Relaxed structures: amorphous Fe66B27Y7

A learned potential made each cell by melting and quenching, and DFT then relaxed it at 0 K.

A cell of the glass, with its volume free (27 B, 66 Fe and 7 Y atoms), relaxed in r2SCAN:
100
Lattice="10.4446 0 0 0 10.4446 0 0 0 10.4446" pbc="T T T"
Fe 9.769 8.44 0.029
B 8.873 6.262 0.104
B 1.544 9.122 0.304
Fe 3.412 7.733 0.447
Fe 7.603 4.615 0.704
Fe 10.074 4.7 0.695
Fe 3.751 4.07 0.849
B 5.513 8.304 0.795
Fe 2.107 0.685 0.857
Fe 7.042 2.141 0.93
Fe 7.481 7.554 0.85
Fe 4.257 10.099 0.95
Fe 0.129 2.122 1.086
B 5.735 3.828 1.065
B 2.938 5.882 1.235
Fe 0.987 6.962 1.152
B 8.8 3.125 1.38
Fe 6.608 10.17 1.431
Fe 0.2 10.014 1.71
B 2.556 2.461 1.752
Fe 4.757 2.097 1.886
Fe 1.62 4.298 1.892
Fe 2.304 8.854 2.192
Fe 8.646 8.92 2.329
Fe 8.821 6.225 2.412
Fe 8.697 1.224 2.528
B 0.313 5.67 2.646
Y 5.589 6.005 2.562
Fe 7.08 3.513 2.825
B 6.583 1.387 2.908
Fe 4.635 8.683 2.888
B 5.148 0.323 2.959
Fe 9.776 3.725 3.138
Fe 2.326 6.325 3.106
Fe 3.091 0.532 3.187
Fe 0.955 1.584 3.17
Fe 0.254 7.852 3.301
B 1.239 9.861 3.691
B 3.891 7.04 4.045
Fe 9.775 10.18 4.163
Y 2.803 3.498 4.274
B 9.807 1.75 4.397
Fe 8.09 4.992 4.464
Fe 2.579 8.511 4.492
Y 6.975 9.753 4.471
Fe 5.399 1.777 4.629
Fe 7.854 2.308 4.633
Fe 0.419 5.754 4.736
Fe 8.693 7.483 4.692
B 6.843 6.579 4.862
Fe 4.358 9.928 5.053
Fe 5.171 7.53 5.355
Fe 10.106 3.388 5.572
Fe 2.941 6.15 5.626
Fe 0.53 8.532 5.723
B 9.12 9.321 5.883
Y 5.721 4.442 6.037
Y 1.867 0.668 6.095
Fe 9.047 0.924 6.264
B 6.883 1.808 6.341
Fe 9.118 5.591 6.523
Fe 1.42 4.542 6.73
B 9.113 7.744 6.703
Fe 5.205 0.809 6.871
Fe 2.869 8.218 6.853
Fe 6.996 6.873 6.963
Fe 7.464 9.144 7.135
Fe 8.405 3.074 7.237
B 4.614 6.87 7.173
Fe 0.551 6.806 7.455
Fe 5.159 8.899 7.495
Fe 3.135 3.151 7.645
B 1.237 9.082 7.69
Fe 0.481 2.458 7.801
Fe 3.148 5.694 7.951
Fe 9.69 9.445 7.962
Fe 7.499 0.787 8.106
B 3.802 1.252 8.164
B 9.489 1.103 8.366
B 2.179 1.498 8.611
Fe 10.316 4.632 8.574
Fe 8.726 7.238 8.669
B 3.717 7.716 8.683
Fe 8.001 4.935 8.783
Y 5.896 2.997 8.954
Fe 3.006 9.855 8.952
Fe 1.608 7.844 9.218
B 3.449 4.11 9.35
Fe 0.734 0.198 9.402
Fe 5.252 0.301 9.358
Fe 7.103 9.031 9.506
Y 5.548 6.17 9.606
Fe 8.997 2.682 9.69
B 0.026 6.45 9.706
B 4.812 8.721 9.652
Fe 1.527 3.11 9.928
Fe 1.932 5.494 9.934
B 7.025 0.676 10.056
Fe 3.613 1.957 10.112
Fe 8.951 0.298 10.377

A cell of the glass, with its volume free (27 B, 66 Fe and 7 Y atoms), relaxed in r2SCAN:
100
Lattice="10.4342 0 0 0 10.4342 0 0 0 10.4342" pbc="T T T"
B 10.193 0.794 0.13
Fe 4.39 7.412 0.226
Fe 3.263 1.949 0.275
B 0.147 8.193 0.268
B 6.27 0.366 0.382
Fe 1.529 9.873 0.477
Fe 5.675 2.562 0.572
B 7.389 4.161 0.611
Fe 9.427 4.534 0.683
Fe 6.634 7.249 0.865
B 5.351 9.161 0.885
Fe 1.51 5.486 1.047
Fe 3.83 4.294 1.149
B 1.95 3.339 1.193
B 5.081 5.886 1.332
Fe 9.132 7.176 1.428
Fe 9.761 9.756 1.398
B 6.05 4.439 1.649
Fe 0.945 1.4 1.677
Fe 7.297 9.427 1.676
B 2.863 0.39 1.804
Fe 3.264 8.783 1.825
Fe 4.95 0.524 1.924
Y 8.241 1.999 1.983
Fe 0.955 7.644 2.157
B 10.149 5.521 2.328
Fe 7.967 5.15 2.393
Fe 0.46 3.606 2.52
Fe 3.422 6.299 2.569
B 2.49 4.328 2.725
B 7.508 7.385 2.746
Fe 2.803 2.205 2.872
Fe 5.283 8.487 2.927
Fe 5.912 6.039 3.116
Fe 1.341 9.797 3.106
Fe 8.915 8.987 3.484
Fe 1.241 5.766 3.717
Fe 9.348 6.687 3.78
Fe 3.523 10.378 3.845
Y 5.119 3.527 4.066
Fe 2.669 7.913 4.212
B 4.661 7.074 4.278
Fe 9.624 4.069 4.413
Y 0.025 1.182 4.51
Fe 6.937 7.861 4.63
Y 6.173 0.243 4.68
Fe 1.915 3.707 4.674
Fe 7.683 5.387 4.828
Fe 0.347 8.334 5.089
Fe 3.461 5.829 5.331
B 2.286 9.683 5.352
Fe 2.982 1.662 5.518
B 1.557 6.544 5.528
B 8.664 7.377 5.633
Fe 7.92 2.35 5.829
Fe 4.392 8.488 5.816
Fe 8.568 9.608 5.819
Fe 5.74 6.165 5.924
Fe 10.13 5.861 6.043
B 3.361 3.638 6.189
B 6.778 4.199 6.32
B 8.588 4.239 6.313
Fe 5.483 2.337 6.767
Fe 6.679 8.438 6.926
Fe 0.967 10.003 6.906
Fe 2.135 7.802 7.041
Y 0.443 3.047 7.125
Fe 3.349 0.011 7.17
Fe 2.232 5.182 7.16
Fe 7.904 5.987 7.221
B 4.049 6.616 7.204
Fe 9.527 8.103 7.303
Fe 7.032 0.476 7.44
Fe 9.316 0.694 7.363
Fe 4.854 4.582 7.448
B 5.28 9.878 7.437
Fe 3.304 2.591 8.023
B 8.207 9.377 8.214
Fe 4.078 8.382 8.373
Fe 5.832 6.7 8.511
B 7.763 7.605 8.491
Y 7.821 3.161 8.681
B 2.178 9.42 8.706
B 5.244 3.003 8.848
Fe 1.662 1.055 8.926
Fe 5.353 1.013 9.015
Y 0.073 6.102 8.958
B 9.895 1.465 9.061
Fe 3.316 5.933 9.109
Fe 10.415 9.578 9.085
Fe 6.259 9.128 9.356
B 3.995 3.906 9.522
Fe 2.016 3.949 9.551
Fe 8.164 0.348 9.836
Fe 7.88 5.918 9.81
Fe 5.686 4.911 10.002
Fe 8.616 8.408 10.048
Fe 2.122 7.779 10.076
Fe 3.791 10.019 10.133
Fe 0.249 2.8 10.349

A cell of the glass, with its volume free (27 B, 66 Fe and 7 Y atoms), relaxed in r2SCAN:
100
Lattice="10.4305 0 0 0 10.4305 0 0 0 10.4305" pbc="T T T"
B 5.044 1.39 0.049
Fe 2.908 1.677 0.078
Fe 5.839 5.626 0.138
Fe 0.027 7.744 0.109
Fe 8.135 6.407 0.218
B 6.268 3.519 0.302
Fe 8.607 0.318 0.434
Fe 8.279 3.927 0.407
Fe 1.913 9.402 0.489
Fe 0.622 1.137 0.886
B 8.905 2.159 0.896
Fe 2.463 4.171 0.957
B 10.188 9.625 0.974
Fe 6.725 1.736 1.362
Fe 4.548 2.998 1.439
Fe 6.347 8.107 1.405
Fe 0.112 3.36 1.506
B 9.368 5.151 1.636
B 9.436 6.866 1.701
B 7.155 10.054 1.67
Fe 0.877 5.941 2.042
Fe 8.695 8.685 1.994
Y 4.557 10.252 2.307
Fe 2.329 1.717 2.544
Y 3.86 6.397 2.528
Y 6.763 4.468 2.683
Y 1.079 8.95 3.145
Y 8.885 1.154 3.237
Fe 1.841 4.207 3.303
B 0.618 2.562 3.399
Fe 7.355 7.235 3.426
Fe 9.602 4.195 3.547
B 5.584 8.049 3.452
Fe 4.058 3.261 3.747
Fe 9.681 6.674 3.683
B 1.663 6.528 3.973
B 8.924 8.617 4.002
Fe 6.993 9.636 4.123
Fe 6.029 1.879 4.264
B 2.207 2.512 4.548
B 0.576 5.362 4.49
Fe 0.846 0.884 4.648
B 8.134 5.548 4.616
Fe 3.228 0.436 4.737
Fe 5.846 6.037 4.901
Fe 7.75 3.462 5.106
Fe 2.956 7.86 5.181
B 5.49 3.914 5.316
Fe 0.003 2.937 5.412
Fe 5.262 8.432 5.394
Fe 9.518 9.79 5.564
Fe 8.321 7.388 5.663
Fe 0.545 7.287 5.753
Fe 7.802 1.059 5.934
Fe 4.064 2.478 6.029
Y 2.521 4.871 5.966
Fe 9.704 5.088 6.01
Fe 5.373 0.322 6.093
B 1.979 1.859 6.153
Fe 1.556 9.64 6.157
Fe 7.331 5.242 6.622
B 6.442 7.334 6.56
B 3.691 9.467 6.558
B 3.276 0.731 6.832
Fe 7.403 9.236 6.907
Fe 6.18 2.732 7.031
Fe 0.223 1.089 7.205
Fe 8.608 2.913 7.321
B 9.376 6.653 7.263
Fe 2.707 7.886 7.616
Fe 10.018 8.603 7.738
B 6.544 0.536 7.811
Y 4.783 5.882 7.849
Fe 0.541 3.643 7.87
Fe 5.341 8.841 8.042
Fe 2.613 2.374 8.073
Fe 0.87 6.381 8.139
Fe 7.502 7.018 8.221
Fe 8.555 0.404 8.271
Fe 4.696 1.176 8.403
Fe 2.313 10.238 8.43
Fe 9.088 4.955 8.463
Fe 6.909 4.309 8.874
Fe 2.427 4.642 9.023
B 9.407 6.901 9.022
B 1.378 8.371 9.087
B 1.129 1.483 9.174
Fe 6.951 1.948 9.41
Fe 0.121 10.143 9.433
Fe 9.646 2.342 9.468
Fe 4.61 3.464 9.47
Fe 8.285 8.718 9.709
B 6.369 7.695 9.767
B 1.205 3.058 9.977
Fe 3.954 9.972 10.009
Fe 6.31 10.071 10.093
Fe 0.203 5.015 10.203
B 3.835 5.448 10.34
Fe 2.169 6.733 10.349
Fe 4.395 7.66 10.256

A cell of the glass, with its volume free (27 B, 66 Fe and 7 Y atoms), relaxed in r2SCAN:
100
Lattice="10.3959 0 0 0 10.3959 0 0 0 10.3959" pbc="T T T"
B 2.848 1.763 0.14
Fe 9.258 0.311 0.184
Fe 3.538 10.116 0.159
Fe 4.071 5.992 0.304
B 2.421 4.634 0.706
Fe 0.184 4.248 0.891
B 0.001 1.943 1.015
B 0.443 7.503 1.037
Fe 6.041 2.971 1.076
Fe 7.875 5.029 1.174
Fe 8.77 8.488 1.187
Y 6.363 0.102 1.447
B 5.688 5.185 1.385
Fe 8.439 2.707 1.466
Fe 1.653 0.371 1.564
Fe 1.884 2.848 1.605
Fe 4.599 7.95 1.574
Fe 2.348 8.247 1.653
Fe 3.943 1.626 1.92
Fe 2.055 5.919 2.215
Fe 9.906 6.254 2.207
Fe 6.932 6.946 2.175
B 3.751 9.871 2.232
Fe 3.952 4.074 2.387
Fe 0.125 9.074 2.479
Fe 9.113 0.817 2.625
B 10.214 2.747 2.555
B 9.311 4.292 2.643
B 7.15 2.152 2.915
Fe 6.614 4.27 3.082
B 8.261 5.583 3.248
Fe 4.77 6.145 3.156
B 8.224 9.422 3.207
Fe 0.904 4.22 3.431
B 3.022 7.314 3.441
Fe 1.003 1.3 3.669
Fe 8.74 7.587 3.803
Fe 2.347 9.358 3.832
Fe 4.105 0.585 3.951
Fe 0.894 7.364 4.13
Fe 5.558 2.403 4.19
Fe 7.188 0.567 4.311
B 4.946 4.506 4.346
Y 5.595 8.511 4.302
Fe 2.786 2.806 4.441
Fe 2.816 5.282 4.543
Fe 9.995 9.942 4.59
Fe 9.708 5.45 4.82
Y 8.806 2.822 4.86
Fe 7.064 5.917 4.871
B 8.054 9.287 4.976
B 2.482 0.654 5.075
B 1.007 4.135 5.446
B 5.503 0.565 5.476
Fe 3.086 7.533 5.5
B 4.139 3.827 5.72
Fe 6.265 3.978 5.98
Fe 4.683 5.86 6.021
Fe 1.174 6.178 6.247
Fe 1.254 9.116 6.192
Fe 3.747 9.905 6.226
Fe 4.148 1.899 6.358
B 8.219 5.053 6.395
Fe 8.823 0.224 6.573
Y 8.976 7.618 6.594
Fe 6.66 1.759 6.74
Fe 6.639 9.625 6.658
Y 0.986 1.685 6.811
Fe 2.461 4.107 6.907
Fe 10.108 4.3 7.158
Fe 4.972 7.961 7.308
B 8.845 2.172 7.448
B 2.92 8.304 7.36
Fe 6.64 6.027 7.485
Fe 7.719 3.777 7.923
Fe 3.103 6.184 7.931
Fe 4.653 4.159 8.011
B 1.155 5.479 8.18
Fe 1.168 7.643 8.213
Fe 10.11 9.521 8.399
Fe 2.327 9.981 8.392
B 9.562 0.992 8.495
Fe 5.083 0.023 8.561
Fe 3.339 1.871 8.554
Fe 7.544 0.484 8.687
B 4.954 6.279 8.735
Fe 6.022 2.346 9.062
Fe 1.625 3.8 9.271
Fe 9.521 2.8 9.448
Y 9.278 6.005 9.436
Fe 3.509 8.021 9.428
Y 6.615 8.094 9.61
Fe 1.03 1.161 9.713
Fe 6.205 4.985 9.755
B 7.629 3.572 10.047
Fe 1.597 6.311 10.182
Fe 0.986 8.968 10.231
B 4.603 1.499 10.27
B 7.667 1.811 10.254
Fe 4.007 3.544 10.368
